Relaxed surfaces of BMn2Ir10Co8 (R3m)

Miller indices refer to the conventional cell with roughly a = 5.4 Å, c = 32.1 Å. A slab's termination, or an adsorbate's site, needn't be the most stable one. Unless it was free, the lattice is the bulk crystal's, which may come from another functional.

A (0001) slab (2 B, 16 Co, 20 Ir and 4 Mn atoms, net moment 0.9 μB), relaxed in r2SCAN with the first 22 atoms held:
42
Lattice="5.364 0 0 -2.682 4.6454 0 0 0 33.657" pbc="T T F"
Ir 0 3.097 11.35
B 2.682 1.548 12.581
Co 0 0 13.636
Co -1.254 2.373 13.638
Co 1.254 2.373 13.638
Co 0 4.544 13.638
Ir 1.343 0.775 15.681
Ir 4.021 0.775 15.681
Ir 2.682 3.095 15.681
Mn 0 3.097 15.75
Mn 2.682 1.548 17.907
Ir 0 1.55 17.943
Ir -1.34 3.87 17.943
Ir 1.34 3.87 17.943
Co 0 0 19.963
Co 2.682 0.021 19.999
Co 1.359 2.312 19.999
Co 4.005 2.312 19.999
Ir 2.682 1.548 22.097
Ir 0 1.611 22.097
Ir -1.286 3.84 22.097
Ir 1.286 3.84 22.097
Mn 0 3.097 7.016
Ir 1.339 0.773 7.24
Ir 4.025 0.773 7.24
Ir 2.682 3.099 7.24
Co 2.682 1.548 9.222
Co 0 1.601 9.247
Co -1.295 3.845 9.247
Co 1.295 3.845 9.247
Ir 1.285 0.742 11.348
Ir 4.079 0.742 11.348
Ir 2.682 3.161 11.348
B 0 0 23.336
Co 1.44 0.831 24.402
Co 3.924 0.831 24.402
Co 2.682 2.982 24.402
Co 0 3.097 24.379
Ir 0 1.551 26.394
Ir -1.339 3.87 26.394
Ir 1.339 3.87 26.394
Mn 2.682 1.548 26.614

A (0001) slab with H2O added as an adsorbate (2 B, 16 Co, 2 H, 20 Ir, 4 Mn and 1 O atoms, net moment 0.7 μB), relaxed in r2SCAN with the first 34 atoms held:
45
Lattice="5.364 0 0 -2.682 4.6454 0 0 0 33.657" pbc="T T F"
Mn 2.682 1.548 5.796
Ir 0 1.551 6.015
Ir -1.339 3.87 6.015
Ir 1.339 3.87 6.015
Co 1.439 0.831 8.007
Co 3.925 0.831 8.007
Co 2.682 2.983 8.007
Co 0 3.097 8.029
B 0 0 9.079
Ir 2.682 1.548 10.31
Ir 0 1.611 10.31
Ir -1.286 3.84 10.31
Ir 1.286 3.84 10.31
Co 0 0 12.444
Co 2.682 0.021 12.408
Co 1.359 2.312 12.408
Co 4.005 2.312 12.408
Mn 2.682 1.548 14.5
Ir 0 1.55 14.464
Ir -1.34 3.87 14.464
Ir 1.34 3.87 14.464
Ir 1.343 0.775 16.726
Ir 4.021 0.775 16.726
Mn 0 3.097 16.657
Ir 2.682 3.095 16.726
Co 0 0 18.771
Co -1.254 2.373 18.769
Co 1.254 2.373 18.769
Co 0 4.544 18.769
B 2.682 1.548 19.826
Ir 1.286 0.743 21.057
Ir 4.078 0.743 21.057
Ir 0 3.097 21.057
Ir 2.682 3.16 21.057
Co 2.683 1.546 23.164
Co 0 1.622 23.161
Co -1.275 3.832 23.157
Co 1.275 3.833 23.161
Ir 1.339 0.765 25.139
Ir 4.028 0.77 25.146
Ir 2.688 3.101 25.136
Mn -0.008 3.098 25.516
O 0.379 2.921 27.75
H 0.585 1.975 27.787
H 1.248 3.349 27.762

A (0001) slab with NH3 added as an adsorbate (2 B, 16 Co, 3 H, 20 Ir, 4 Mn and 1 N atoms, net moment 0.7 μB), relaxed in r2SCAN with the first 34 atoms held:
46
Lattice="5.364 0 0 -2.682 4.6454 0 0 0 33.657" pbc="T T F"
Mn 2.682 1.548 5.796
Ir 0 1.551 6.015
Ir -1.339 3.87 6.015
Ir 1.339 3.87 6.015
Co 1.439 0.831 8.007
Co 3.925 0.831 8.007
Co 2.682 2.983 8.007
Co 0 3.097 8.029
B 0 0 9.079
Ir 2.682 1.548 10.31
Ir 0 1.611 10.31
Ir -1.286 3.84 10.31
Ir 1.286 3.84 10.31
Co 0 0 12.444
Co 2.682 0.021 12.408
Co 1.359 2.312 12.408
Co 4.005 2.312 12.408
Mn 2.682 1.548 14.5
Ir 0 1.55 14.464
Ir -1.34 3.87 14.464
Ir 1.34 3.87 14.464
Ir 1.343 0.775 16.726
Ir 4.021 0.775 16.726
Mn 0 3.097 16.657
Ir 2.682 3.095 16.726
Co 0 0 18.771
Co -1.254 2.373 18.769
Co 1.254 2.373 18.769
Co 0 4.544 18.769
B 2.682 1.548 19.826
Ir 1.286 0.743 21.057
Ir 4.078 0.743 21.057
Ir 0 3.097 21.057
Ir 2.682 3.16 21.057
Co 2.682 1.549 23.166
Co 0 1.627 23.161
Co -1.274 3.833 23.16
Co 1.274 3.832 23.16
Ir 1.335 0.772 25.142
Ir 4.028 0.77 25.142
Ir 2.682 3.103 25.142
Mn 0 3.097 25.502
N -0.003 3.09 27.714
H -0.361 2.2 28.041
H 0.945 3.221 28.05
H -0.593 3.841 28.052

A (0001) slab with NH3 added as an adsorbate (2 B, 16 Co, 3 H, 20 Ir, 4 Mn and 1 N atoms, net moment 2.1 μB), relaxed in r2SCAN with the first 33 atoms held:
46
Lattice="5.364 0 0 -2.682 4.6454 0 0 0 33.657" pbc="T T F"
Mn 0 3.097 5.766
Ir 1.339 0.773 5.99
Ir 4.025 0.773 5.99
Ir 2.682 3.099 5.99
Co 2.682 1.548 7.973
Co 0 1.601 7.998
Co -1.296 3.845 7.998
Co 1.296 3.845 7.998
Ir 1.286 0.743 10.1
Ir 4.078 0.743 10.1
Ir 0 3.097 10.1
Ir 2.682 3.16 10.1
B 2.682 1.548 11.331
Co 0 0 12.386
Co -1.254 2.373 12.388
Co 1.254 2.373 12.388
Co 0 4.544 12.388
Ir 1.343 0.775 14.431
Ir 4.021 0.775 14.431
Ir 2.682 3.095 14.431
Mn 0 3.097 14.5
Mn 2.682 1.548 16.657
Ir 0 1.55 16.693
Ir -1.34 3.87 16.693
Ir 1.34 3.87 16.693
Co 0 0 18.713
Co 2.682 0.021 18.749
Co 1.359 2.312 18.749
Co 4.005 2.312 18.749
Ir 2.682 1.548 20.847
Ir 0 1.611 20.847
Ir -1.286 3.84 20.847
Ir 1.286 3.84 20.847
B 2.671 4.633 22.13
Co 1.507 0.807 23.063
Co 3.897 0.879 23.099
Co 2.697 2.943 23.131
Co -0.058 3.073 23.075
Ir 5.335 0.019 25.014
Ir 1.288 2.323 25.079
Ir 3.956 2.341 25.246
Mn -0.031 4.639 25.257
N 4.011 2.295 27.431
H -0.801 1.49 27.709
H 3.055 2.206 27.76
H -0.942 3.141 27.807
